Relaxed structures from a DFT study of Sc in place of Hf at the 180° domain wall on (010) in polar orthorhombic (Pca21) HfO2

They can include metastable forms and reference structures, such as a clean host or a free molecule. Learned potentials proposed many of the starting structures, and made any amorphous part.

The defect with the wall at one place (Hf71O144Sc, charge -1), relaxed in r2SCAN+rVV10:
216
Lattice="5.0433 5.2312 0 -5.0433 5.2312 0 -0.0006 0.0002 45.3435" pbc="T T T"
O -1.291 1.552 -0.004
O 1.262 3.759 0.007
O -1.259 4.086 0.01
O 3.784 4.086 0.01
O -3.812 6.293 -0.003
O 1.231 6.293 -0.003
O -1.29 6.783 -0.004
O 1.262 8.99 0.007
Hf 0.056 2.525 1.202
Hf -2.464 5.321 1.203
Hf 2.579 5.321 1.203
Hf 0.056 7.757 1.202
O 1.781 1.889 2.234
O -0.741 5.958 2.235
O 4.302 5.959 2.235
O 1.781 7.121 2.234
O -0.802 3.372 2.827
O -3.324 4.476 2.827
O 1.719 4.476 2.827
O -0.802 8.603 2.827
Hf -2.535 2.765 3.874
Hf 2.508 2.765 3.874
Hf -0.014 5.082 3.875
Hf -0.014 10.313 3.875
O -1.26 1.419 4.869
O -3.781 6.429 4.869
O 1.262 6.429 4.869
O -1.26 6.65 4.869
O 1.263 3.821 5.238
O -1.258 4.027 5.238
O 3.785 4.027 5.238
O 1.263 9.052 5.238
Hf 0 2.455 6.228
Hf -2.521 5.393 6.228
Hf 2.522 5.393 6.228
Hf 0 7.686 6.228
O 1.813 1.918 7.218
O -0.709 5.931 7.218
O 4.334 5.931 7.218
O 1.813 7.149 7.218
O -0.711 3.316 7.914
O -3.232 4.532 7.914
O 1.811 4.532 7.914
O -0.711 8.547 7.914
Hf -2.523 2.777 8.911
Hf 2.52 2.777 8.911
Hf -0.001 5.071 8.911
Hf -0.001 10.303 8.911
O -1.257 1.412 9.895
O -3.779 6.437 9.895
O 1.265 6.437 9.895
O -1.257 6.643 9.895
O 1.259 3.815 10.264
O -1.263 4.034 10.264
O 3.78 4.034 10.264
O 1.259 9.046 10.264
Hf -0.015 2.467 11.264
Hf -2.536 5.382 11.264
Hf 2.507 5.382 11.264
Hf -0.014 7.698 11.264
O 1.722 1.864 12.304
O -0.8 5.986 12.305
O 4.244 5.986 12.304
O 1.722 7.095 12.304
O -0.745 3.343 12.9
O -3.266 4.506 12.899
O 1.777 4.506 12.899
O -0.744 8.575 12.9
Hf -2.469 2.708 13.937
Hf 2.574 2.708 13.936
Hf 0.053 5.143 13.936
Hf 0.053 10.374 13.936
O -1.254 1.475 15.122
O 1.223 3.68 15.138
O -1.299 4.172 15.137
O 3.745 4.172 15.137
O -3.775 6.377 15.12
O 1.268 6.377 15.12
O -1.254 6.706 15.121
O 1.223 8.911 15.138
Hf -0.103 2.709 16.376
Hf -2.624 5.145 16.375
Hf 2.42 5.145 16.375
Hf -0.103 7.94 16.376
O -1.819 3.351 17.377
O 3.224 3.351 17.377
O -4.341 4.503 17.377
O 0.703 4.503 17.377
O 0.808 1.844 17.948
O -1.713 6.011 17.947
O 3.33 6.01 17.948
O 0.809 7.075 17.948
Hf -0.004 0.153 19.043
Hf -0.003 5.386 19.041
Hf -2.525 7.701 19.042
Hf 2.519 7.7 19.042
O 1.229 3.812 20.005
O -1.292 4.043 20.003
O 3.75 4.042 20.004
O 1.229 9.042 20.003
O -1.266 1.413 20.373
O -3.788 6.441 20.371
O 1.255 6.441 20.372
O -1.266 6.645 20.371
Hf -0.018 2.785 21.396
Hf -2.538 5.072 21.394
Hf 2.502 5.07 21.397
Hf -0.017 8.013 21.396
O -1.84 3.307 22.346
O -4.362 4.548 22.342
O -1.838 8.539 22.348
O 0.681 4.547 22.352
O 0.714 1.918 23.052
O -1.808 5.936 23.054
O 3.235 5.935 23.056
O 0.714 7.148 23.055
Hf 0.014 0.17 24.075
Hf 0.008 5.404 24.089
Hf -2.507 7.683 24.082
Hf 2.535 7.683 24.08
O 1.259 3.84 25.009
O -1.267 4.013 25.012
O 3.784 4.012 25.007
O 1.26 9.073 24.992
O -1.238 1.391 25.416
O -3.761 6.461 25.406
O 1.282 6.468 25.422
O -1.242 6.626 25.415
Hf 0.018 2.781 26.419
Hf -2.529 5.057 26.422
Hf 2.536 5.065 26.415
Hf 0.012 8.041 26.42
O -4.335 4.543 27.341
O 0.688 4.563 27.347
O -1.817 3.299 27.364
O -1.834 8.528 27.353
O 0.731 1.944 28.083
O -1.8 5.917 28.096
O 3.178 5.927 28.092
O 0.692 7.171 28.11
Sc 0.005 0.179 29.065
Hf 0.033 5.405 29.076
Hf -2.504 7.662 29.084
Hf 2.553 7.665 29.086
O 1.289 3.861 30.023
O -1.222 3.993 30.03
O 3.808 3.972 30.041
O 1.313 9.055 30.069
O -1.249 1.388 30.467
O -3.743 6.497 30.48
O 1.283 6.453 30.451
O -1.227 6.595 30.451
Hf 0.032 2.774 31.377
Hf -2.514 5.057 31.37
Hf 2.569 5.054 31.369
Hf 0.025 8.027 31.369
O -1.803 3.31 32.398
O -4.337 4.543 32.399
O 0.722 4.535 32.386
O -1.808 8.536 32.398
O 0.682 1.938 33.133
O -1.837 5.909 33.118
O 3.213 5.908 33.121
O 0.691 7.164 33.115
Hf 0.002 0.17 34.071
Hf 0.002 5.398 34.051
Hf -2.519 7.672 34.065
Hf 2.525 7.673 34.059
O 1.274 3.838 35.065
O -1.246 4.006 35.065
O 3.795 4.005 35.068
O 1.275 9.068 35.065
O -1.272 1.395 35.469
O -3.792 6.448 35.473
O 1.249 6.446 35.463
O -1.27 6.626 35.465
Hf 0.005 2.781 36.401
Hf -2.515 5.061 36.401
Hf 2.524 5.063 36.401
Hf 0.005 8.009 36.401
O -1.814 3.314 37.423
O -4.335 4.527 37.423
O 0.707 4.528 37.424
O -1.815 8.545 37.423
O 0.679 1.924 38.13
O -1.84 5.918 38.129
O 3.202 5.918 38.129
O 0.682 7.154 38.128
Hf -0.02 0.161 39.086
Hf -0.02 5.393 39.088
Hf -2.542 7.681 39.086
Hf 2.502 7.68 39.087
O 1.25 3.819 40.105
O -1.271 4.023 40.105
O 3.772 4.023 40.105
O 1.251 9.05 40.105
O -1.292 1.42 40.473
O -3.814 6.422 40.473
O 1.229 6.422 40.473
O -1.292 6.651 40.473
Hf -0.005 2.763 41.44
Hf -2.527 5.079 41.44
Hf 2.517 5.079 41.44
Hf -0.005 7.995 41.44
O -1.719 3.385 42.526
O -4.241 4.457 42.527
O 0.803 4.457 42.527
O -1.719 8.616 42.526
O 0.705 1.882 43.101
O -1.817 5.959 43.101
O 3.226 5.959 43.102
O 0.705 7.113 43.101
Hf 2.422 2.524 44.108
Hf -0.099 5.319 44.108
Hf 4.945 5.319 44.108
Hf 2.422 7.755 44.107

The defect with the wall at one place (Hf71O144Sc, charge -1), relaxed in r2SCAN+rVV10:
216
Lattice="5.0433 5.2312 0 -5.0433 5.2312 0 -0.0006 0.0002 45.3435" pbc="T T T"
O -1.27 1.552 0.002
O -3.792 6.291 0.002
O 1.252 6.291 0.002
O -1.27 6.783 0.003
Hf 0.056 2.524 1.24
Hf -2.466 5.319 1.24
Hf 2.578 5.319 1.24
Hf 0.056 7.755 1.24
O 1.771 1.881 2.242
O -0.751 5.961 2.242
O 4.293 5.961 2.242
O 1.771 7.112 2.242
O -0.857 3.389 2.811
O -3.378 4.453 2.812
O 1.665 4.452 2.811
O -0.856 8.62 2.812
Hf -2.566 2.764 3.907
Hf 2.478 2.763 3.906
Hf -0.044 5.078 3.906
Hf -0.044 10.31 3.907
O -1.276 1.421 4.867
O -3.797 6.421 4.869
O 1.245 6.421 4.867
O -1.276 6.651 4.869
O 1.219 3.819 5.236
O -1.302 4.022 5.236
O 3.74 4.022 5.235
O 1.219 9.05 5.237
Hf -0.03 2.45 6.261
Hf -2.549 5.393 6.262
Hf 2.492 5.392 6.259
Hf -0.03 7.678 6.26
O 1.791 1.925 7.212
O -0.728 5.916 7.215
O 4.316 5.915 7.206
O 1.794 7.156 7.21
O -0.761 3.315 7.92
O -3.281 4.528 7.92
O 1.761 4.528 7.918
O -0.76 8.545 7.917
Hf -2.582 2.78 8.945
Hf 2.461 2.78 8.947
Hf -0.06 10.292 8.94
Hf -0.055 5.059 8.954
O -1.307 1.389 9.856
O -3.831 6.45 9.871
O 1.22 6.451 9.876
O -1.307 6.622 9.873
O 1.195 3.837 10.28
O -1.329 3.994 10.287
O 3.714 4.002 10.27
O 1.191 9.072 10.281
Hf -0.058 2.422 11.284
Hf -2.583 5.397 11.279
Hf 2.482 5.406 11.286
Hf -0.064 7.682 11.284
O 1.787 1.934 12.218
O -0.734 5.9 12.211
O 4.288 5.919 12.206
O 1.77 7.163 12.229
O -0.778 8.519 12.947
O -0.739 3.291 12.974
O -3.226 4.535 12.956
O 1.754 4.545 12.96
Hf 2.458 2.8 13.948
Hf -0.079 5.057 13.94
Sc -0.052 10.284 13.929
Hf -2.599 2.798 13.95
O 1.189 1.26 14.905
O 1.176 6.47 14.894
O -1.336 6.601 14.887
O 3.683 6.639 14.933
O 1.181 3.868 15.315
O -1.329 4.009 15.315
O 3.697 3.966 15.344
O 1.203 9.075 15.331
Hf -0.071 2.436 16.234
Hf -2.616 5.409 16.233
Hf 2.467 5.406 16.234
Hf -0.078 7.689 16.241
O -0.769 5.928 17.25
O 1.761 1.927 17.262
O 4.291 5.92 17.263
O 1.757 7.153 17.262
O -0.738 3.299 17.979
O -3.259 4.554 17.985
O 1.791 4.553 17.982
O -0.729 8.525 17.997
Hf -2.572 2.789 18.923
Hf 2.472 2.79 18.929
Hf -0.049 5.064 18.915
Hf -0.048 10.292 18.935
O -1.321 1.395 19.929
O -3.842 6.458 19.931
O 1.2 6.457 19.93
O -1.321 6.625 19.929
O 1.223 3.837 20.33
O -1.296 4.017 20.327
O 3.745 4.014 20.337
O 1.225 9.068 20.333
Hf -0.052 2.453 21.265
Hf -2.57 5.399 21.265
Hf 2.468 5.401 21.265
Hf -0.051 7.681 21.265
O 1.768 1.918 22.287
O -0.753 5.934 22.288
O 4.289 5.935 22.287
O 1.768 7.149 22.287
O -0.728 3.308 22.992
O -3.248 4.545 22.994
O 1.794 4.544 22.993
O -0.726 8.538 22.994
Hf -0.027 10.301 23.95
Hf -2.549 2.782 23.951
Hf 2.495 2.782 23.95
Hf -0.027 5.069 23.952
O -1.298 1.412 24.969
O -3.819 6.44 24.969
O 1.224 6.44 24.969
O -1.298 6.642 24.969
O 1.245 3.811 25.337
O -1.277 4.04 25.337
O 3.767 4.04 25.337
O 1.245 9.043 25.337
Hf -0.042 2.467 26.304
Hf -2.564 5.383 26.304
Hf 2.48 5.383 26.304
Hf -0.042 7.699 26.304
O 1.671 1.845 27.391
O -0.85 6.005 27.391
O 4.193 6.005 27.391
O 1.671 7.077 27.39
O -0.752 3.348 27.965
O -3.274 4.502 27.965
O 1.769 4.502 27.965
O -0.752 8.58 27.965
Hf -2.47 2.707 28.972
Hf 2.574 2.707 28.972
Hf 0.052 5.143 28.972
Hf 0.051 10.374 28.972
O -1.309 1.472 30.215
O 1.244 3.679 30.203
O -1.278 4.17 30.204
O 3.766 4.17 30.204
O -3.831 6.377 30.217
O 1.212 6.377 30.216
O -1.309 6.704 30.216
O 1.244 8.91 30.204
Hf -0.103 2.706 31.41
Hf -2.626 5.142 31.41
Hf 2.418 5.142 31.41
Hf -0.103 7.937 31.41
O -1.828 3.342 32.441
O 3.215 3.342 32.441
O 0.694 4.505 32.441
O 0.694 9.736 32.442
O 0.755 1.86 33.035
O -1.766 5.987 33.035
O 3.277 5.987 33.035
O 0.755 7.091 33.035
Hf -0.033 0.149 34.082
Hf -0.033 5.381 34.082
Hf -2.555 7.697 34.082
Hf 2.488 7.697 34.082
O 1.213 3.813 35.077
O -1.309 4.033 35.077
O 3.735 4.034 35.077
O 1.213 9.044 35.077
O -1.31 1.41 35.446
O -3.832 6.436 35.446
O 1.211 6.436 35.446
O -1.31 6.642 35.446
Hf -0.047 2.776 36.435
Hf -2.569 5.07 36.435
Hf 2.475 5.07 36.435
Hf -0.047 8.008 36.435
O -1.86 3.313 37.426
O 3.183 3.314 37.426
O 0.662 4.532 37.426
O 0.662 9.763 37.426
O 0.663 1.915 38.122
O -1.858 5.93 38.122
O 3.185 5.93 38.122
O 0.663 7.147 38.122
Hf -0.046 0.16 39.119
Hf -0.046 5.391 39.119
Hf -2.568 7.685 39.118
Hf 2.476 7.685 39.118
O 1.21 3.82 40.102
O -1.312 4.026 40.102
O 3.731 4.026 40.103
O 1.209 9.051 40.102
O -1.306 1.417 40.471
O -3.828 6.429 40.471
O 1.216 6.429 40.471
O -1.306 6.648 40.471
Hf -0.033 2.764 41.472
Hf -2.555 5.081 41.472
Hf 2.489 5.08 41.472
Hf -0.033 7.995 41.472
O -1.77 3.367 42.512
O -4.291 4.477 42.512
O 0.752 4.477 42.512
O -1.77 8.599 42.512
O 0.697 1.888 43.108
O -1.824 5.957 43.108
O 3.219 5.957 43.108
O 0.697 7.119 43.108
Hf 2.422 2.524 44.144
Hf -0.1 5.32 44.145
Hf 4.943 5.32 44.144
Hf 2.421 7.755 44.144
O 1.206 3.757 45.328
O -1.316 4.087 45.328
O 3.727 4.087 45.328
O 1.206 8.988 45.329

The defect with the wall at one place (Hf71O144Sc, charge -1), relaxed in r2SCAN+rVV10:
216
Lattice="5.0433 5.2312 0 -5.0433 5.2312 0 -0.0006 0.0002 45.3435" pbc="T T T"
O -1.266 4.085 -0.002
O 3.777 4.085 -0.003
O -3.791 6.295 -0.004
O 1.252 6.295 -0.004
Hf 0.07 2.526 1.212
Hf -2.451 5.322 1.212
Hf 2.593 5.322 1.213
Hf 0.07 7.758 1.212
O 1.793 1.889 2.233
O -0.729 5.961 2.234
O 4.314 5.961 2.233
O 1.793 7.121 2.233
O -0.804 3.38 2.819
O -3.326 4.47 2.818
O 1.717 4.47 2.819
O -0.804 8.611 2.818
Hf -2.529 2.767 3.883
Hf 2.514 2.767 3.882
Hf -0.007 5.083 3.883
Hf -0.007 10.315 3.883
O -1.248 1.422 4.866
O -3.769 6.429 4.866
O 1.274 6.429 4.866
O -1.248 6.653 4.866
O 1.265 3.823 5.233
O -1.256 4.027 5.234
O 3.787 4.028 5.233
O 1.265 9.054 5.233
Hf 0.008 2.456 6.236
Hf -2.514 5.395 6.236
Hf 2.53 5.395 6.236
Hf 0.008 7.687 6.237
O 1.822 1.921 7.215
O -0.699 5.93 7.215
O 4.344 5.93 7.215
O 1.822 7.152 7.215
O -0.709 3.32 7.911
O -3.231 4.531 7.91
O 1.813 4.532 7.911
O -0.709 8.551 7.91
Hf -2.52 2.778 8.919
Hf 2.523 2.778 8.919
Hf 0.002 5.074 8.92
Hf 0.002 10.305 8.919
O -1.249 1.414 9.891
O -3.771 6.438 9.891
O 1.273 6.438 9.892
O -1.249 6.645 9.891
O 1.257 3.818 10.261
O -1.265 4.034 10.26
O 3.779 4.034 10.26
O 1.257 9.049 10.26
Hf -0.011 2.469 11.273
Hf -2.533 5.384 11.273
Hf 2.511 5.383 11.273
Hf -0.011 7.7 11.273
O 1.733 1.871 12.297
O -0.79 5.981 12.298
O 4.254 5.982 12.298
O 1.732 7.101 12.299
O -0.749 3.346 12.898
O -3.272 4.506 12.896
O 1.772 4.507 12.898
O -0.75 8.576 12.898
Hf -2.473 2.709 13.946
Hf 2.568 2.709 13.947
Hf 0.048 5.146 13.947
Hf 0.048 10.375 13.947
O -1.241 1.481 15.113
O 1.209 3.68 15.14
O -1.312 4.177 15.136
O 3.73 4.175 15.137
O -3.761 6.375 15.106
O 1.28 6.374 15.112
O -1.241 6.712 15.112
O 1.21 8.91 15.136
Hf -0.11 2.712 16.389
Hf -2.629 5.149 16.387
Hf 2.412 5.145 16.39
Hf -0.106 7.94 16.388
O -1.822 3.358 17.377
O 3.225 3.357 17.379
O 0.7 4.501 17.383
O 0.699 9.734 17.37
O 0.832 1.835 17.934
O -1.692 6.02 17.939
O 3.351 6.021 17.939
O 0.83 7.067 17.941
Hf 0.007 0.155 19.045
Hf 0.002 5.389 19.06
Hf -2.514 7.701 19.052
Hf 2.529 7.701 19.052
O 1.237 3.814 20.001
O -1.29 4.042 20.004
O 3.762 4.043 19.999
O 1.236 9.047 19.983
O -1.253 1.41 20.374
O -3.776 6.445 20.363
O 1.266 6.453 20.382
O -1.257 6.646 20.374
Hf -0.001 2.777 21.404
Hf -2.549 5.064 21.408
Hf 2.518 5.073 21.401
Hf -0.007 8.037 21.405
O -4.341 4.541 22.329
O 0.683 4.558 22.335
O -1.838 8.535 22.341
O -1.822 3.306 22.351
O 0.737 1.937 23.054
O -1.796 5.925 23.068
O 3.185 5.937 23.065
O 0.695 7.165 23.083
Sc -0.003 0.179 24.048
Hf 0.026 5.404 24.058
Hf -2.51 7.665 24.066
Hf 2.546 7.669 24.068
O 1.28 3.859 25.006
O -1.231 3.997 25.012
O 3.799 3.976 25.023
O 1.304 9.054 25.05
O -1.257 1.39 25.446
O 1.276 6.452 25.43
O -1.235 6.598 25.43
O -3.751 6.496 25.46
Hf 0.025 2.773 26.361
Hf -2.521 5.058 26.353
Hf 2.562 5.055 26.353
Hf 0.018 8.027 26.353
O -1.81 3.309 27.378
O -4.344 4.544 27.379
O 0.716 4.536 27.368
O -1.814 8.536 27.379
O 0.679 1.938 28.115
O -1.84 5.91 28.099
O 3.211 5.909 28.102
O 0.688 7.165 28.096
Hf 0.001 5.399 29.034
Hf -2.521 7.672 29.048
Hf 2.523 7.673 29.042
Hf 0 0.172 29.054
O 1.272 3.839 30.044
O -1.248 4.005 30.044
O 3.793 4.004 30.047
O 1.273 9.069 30.044
O 1.249 6.448 30.445
O -1.271 6.623 30.448
O -1.272 1.393 30.451
O -3.792 6.45 30.456
Hf 0.003 2.783 31.383
Hf -2.516 5.06 31.383
Hf 2.522 5.061 31.383
Hf 0.003 8.011 31.382
O -1.825 3.307 32.396
O -4.346 4.534 32.396
O 0.696 4.535 32.396
O -1.826 8.538 32.396
O 0.678 1.93 33.116
O -1.842 5.913 33.116
O 3.2 5.912 33.116
O 0.68 7.159 33.114
Hf -0.009 0.167 34.07
Hf -0.009 5.399 34.072
Hf -2.531 7.674 34.071
Hf 2.513 7.674 34.071
O 1.259 3.836 35.064
O -1.263 4.006 35.064
O 3.78 4.006 35.064
O 1.259 9.067 35.063
O -1.278 1.394 35.464
O -3.8 6.448 35.464
O 1.243 6.448 35.464
O -1.278 6.626 35.464
Hf -0.006 2.78 36.41
Hf -2.528 5.062 36.411
Hf 2.515 5.062 36.41
Hf -0.007 8.011 36.41
O -1.828 3.311 37.419
O -4.349 4.531 37.419
O 0.694 4.531 37.419
O -1.827 8.543 37.419
O 0.677 1.923 38.127
O -1.845 5.919 38.127
O 3.198 5.919 38.127
O 0.677 7.155 38.127
Hf -0.022 0.162 39.096
Hf -0.021 5.393 39.096
Hf -2.543 7.681 39.096
Hf 2.5 7.681 39.096
O 1.244 3.821 40.1
O -1.277 4.022 40.1
O 3.766 4.022 40.1
O 1.244 9.053 40.099
O -1.287 1.417 40.47
O -3.809 6.426 40.47
O 1.234 6.426 40.47
O -1.288 6.648 40.47
Hf -0.005 2.764 41.448
Hf -2.527 5.079 41.449
Hf 2.516 5.079 41.449
Hf -0.005 7.995 41.448
O -1.73 3.377 42.515
O -4.251 4.466 42.516
O 0.792 4.466 42.516
O -1.73 8.608 42.516
O 0.712 1.887 43.102
O -1.81 5.956 43.102
O 3.233 5.956 43.102
O 0.712 7.118 43.101
Hf -0.086 0.09 44.119
Hf -0.086 5.321 44.119
Hf -2.609 7.756 44.119
Hf 2.434 7.755 44.118
O -1.27 1.552 45.338
O 1.255 3.762 45.338
O -1.27 6.784 45.338
O 1.255 8.993 45.338

The defect with the wall at one place (Hf71O144Sc, charge -1), relaxed in r2SCAN+rVV10:
216
Lattice="5.0433 5.2312 0 -5.0433 5.2312 0 -0.0006 0.0002 45.3435" pbc="T T T"
O -1.262 4.087 -0.002
O 3.781 4.087 -0.002
O -3.786 6.296 -0.004
O 1.257 6.296 -0.004
Hf 0.075 2.529 1.211
Hf -2.443 5.327 1.212
Hf 2.6 5.327 1.212
Hf 0.075 7.76 1.211
O 1.801 1.896 2.23
O -0.722 5.965 2.232
O 4.322 5.965 2.232
O 1.801 7.128 2.23
O -0.796 3.385 2.818
O -3.319 4.476 2.818
O 1.725 4.476 2.818
O -0.796 8.616 2.818
Hf -2.522 2.773 3.882
Hf 2.522 2.773 3.882
Hf 0 5.088 3.883
Hf 0 10.32 3.883
O -1.238 1.427 4.862
O -3.76 6.436 4.862
O 1.283 6.436 4.862
O -1.239 6.658 4.862
O 1.274 3.831 5.232
O -1.248 4.032 5.233
O 3.795 4.032 5.233
O 1.274 9.062 5.232
Hf 0.019 2.461 6.234
Hf -2.503 5.404 6.234
Hf 2.54 5.404 6.234
Hf 0.018 7.692 6.234
O 1.841 1.934 7.206
O -0.68 5.931 7.206
O 4.363 5.931 7.206
O 1.842 7.166 7.206
O -0.694 3.324 7.913
O -3.216 4.543 7.913
O 1.827 4.543 7.913
O -0.694 8.555 7.913
Hf -2.513 2.792 8.919
Hf 2.53 2.792 8.919
Hf 0.009 5.076 8.92
Hf 0.009 10.307 8.919
O -1.241 1.409 9.87
O -3.762 6.46 9.87
O 1.281 6.46 9.87
O -1.24 6.641 9.87
O 1.267 3.847 10.267
O -1.255 4.022 10.267
O 3.788 4.022 10.267
O 1.267 9.078 10.267
Hf 0.012 2.459 11.26
Hf -2.51 5.411 11.26
Hf 2.534 5.411 11.259
Hf 0.012 7.691 11.26
O 1.838 1.938 12.223
O -0.684 5.934 12.224
O 4.359 5.934 12.224
O 1.837 7.169 12.224
O -0.692 3.326 12.932
O -3.213 4.546 12.931
O 1.829 4.546 12.931
O -0.692 8.558 12.931
Hf -2.509 2.789 13.945
Hf 2.534 2.791 13.945
Hf 0.013 5.083 13.945
Hf 0.012 10.315 13.946
O -1.233 1.426 14.905
O 1.289 6.448 14.905
O -3.756 6.451 14.903
O -1.233 6.656 14.902
O 1.264 3.831 15.277
O -1.258 4.043 15.276
O 3.784 4.045 15.274
O 1.264 9.062 15.274
Hf 0 2.482 16.299
Hf -2.519 5.397 16.296
Hf 2.521 5.393 16.303
Hf 0.002 7.709 16.297
O 1.747 1.886 17.308
O -0.772 5.99 17.311
O 4.268 5.995 17.312
O 1.748 7.119 17.313
O -0.739 3.361 17.918
O -3.261 4.517 17.908
O 1.778 4.525 17.92
O -0.747 8.597 17.902
Hf -2.456 2.717 18.971
Hf 2.58 2.716 18.969
Hf 0.045 5.162 18.988
Hf 0.06 10.382 18.963
O -1.21 1.483 20.12
O -3.729 6.373 20.115
O 1.31 6.377 20.145
O -1.199 6.732 20.097
O 1.211 8.911 20.139
O 1.209 3.681 20.15
O -1.321 4.187 20.166
O 3.743 4.178 20.15
Hf -0.095 2.707 21.412
Hf -2.668 5.132 21.436
Hf 2.434 5.137 21.408
Hf -0.096 7.954 21.415
O 3.216 3.337 22.385
O -1.806 3.352 22.408
O 0.709 4.501 22.392
O 0.703 9.705 22.388
O 0.855 1.829 22.937
O -1.689 5.998 22.974
O 3.312 6.019 22.964
O 0.8 7.076 22.996
Sc -0.013 0.156 24.038
Hf 0.014 5.378 24.051
Hf -2.518 7.67 24.052
Hf 2.536 7.672 24.058
O 1.259 3.823 25.015
O -1.252 4.008 25.028
O 3.781 3.987 25.034
O 1.286 9.024 25.063
O -1.282 1.391 25.431
O 1.253 6.427 25.411
O -3.778 6.474 25.436
O -1.259 6.602 25.41
Hf 0.003 2.758 26.365
Hf 2.541 5.049 26.357
Hf -2.546 5.055 26.356
Hf -0.004 8.013 26.356
O -1.822 3.304 27.385
O -4.357 4.531 27.386
O 0.704 4.522 27.372
O -1.826 8.529 27.384
O 0.674 1.923 28.109
O -1.846 5.906 28.093
O 3.204 5.904 28.098
O 0.682 7.15 28.091
Hf -0.012 5.389 29.035
Hf 2.511 7.666 29.043
Hf -0.012 0.161 29.056
Hf -2.533 7.665 29.05
O 1.26 3.829 30.046
O -1.261 3.998 30.047
O 3.78 3.997 30.049
O 1.26 9.06 30.046
O 1.236 6.439 30.445
O -1.283 6.616 30.447
O -1.284 1.386 30.451
O -3.804 6.442 30.455
Hf -0.009 2.775 31.385
Hf -2.528 5.053 31.385
Hf 2.51 5.054 31.385
Hf -0.009 8.003 31.384
O -1.836 3.3 32.397
O -4.358 4.527 32.396
O 0.685 4.528 32.397
O -1.837 8.531 32.396
O 0.67 1.923 33.117
O -1.85 5.907 33.115
O 3.192 5.906 33.116
O 0.672 7.153 33.115
Hf -0.017 0.161 34.071
Hf -0.016 5.393 34.073
Hf -2.539 7.668 34.072
Hf 2.505 7.668 34.073
O 1.252 3.83 35.064
O -1.27 4.001 35.064
O 3.773 4.001 35.064
O 1.252 9.061 35.064
O -1.285 1.389 35.465
O -3.807 6.442 35.464
O 1.237 6.442 35.465
O -1.285 6.62 35.464
Hf -0.012 2.775 36.411
Hf -2.534 5.057 36.412
Hf 2.51 5.057 36.412
Hf -0.012 8.006 36.411
O -1.832 3.307 37.419
O -4.354 4.527 37.419
O 0.689 4.527 37.419
O -1.832 8.538 37.419
O 0.675 1.92 38.126
O -1.847 5.915 38.126
O 3.196 5.915 38.127
O 0.675 7.151 38.126
Hf -0.023 0.158 39.097
Hf -0.024 5.39 39.096
Hf -2.545 7.677 39.097
Hf 2.498 7.677 39.097
O 1.244 3.818 40.099
O -1.278 4.019 40.099
O 3.765 4.019 40.099
O 1.244 9.05 40.099
O -1.288 1.414 40.47
O -3.81 6.423 40.47
O 1.233 6.423 40.47
O -1.288 6.645 40.47
Hf -0.005 2.762 41.448
Hf -2.527 5.077 41.449
Hf 2.517 5.077 41.449
Hf -0.006 7.993 41.448
O -1.73 3.374 42.514
O -4.252 4.465 42.514
O 0.791 4.465 42.514
O -1.729 8.605 42.514
O 0.715 1.885 43.1
O -1.807 5.954 43.102
O 3.236 5.954 43.102
O 0.715 7.117 43.1
Hf -0.081 0.09 44.119
Hf -0.081 5.321 44.12
Hf -2.606 7.755 44.118
Hf 2.437 7.755 44.118
O -1.264 1.554 45.336
O 1.258 3.763 45.334
O -1.264 6.785 45.336
O 1.258 8.995 45.335
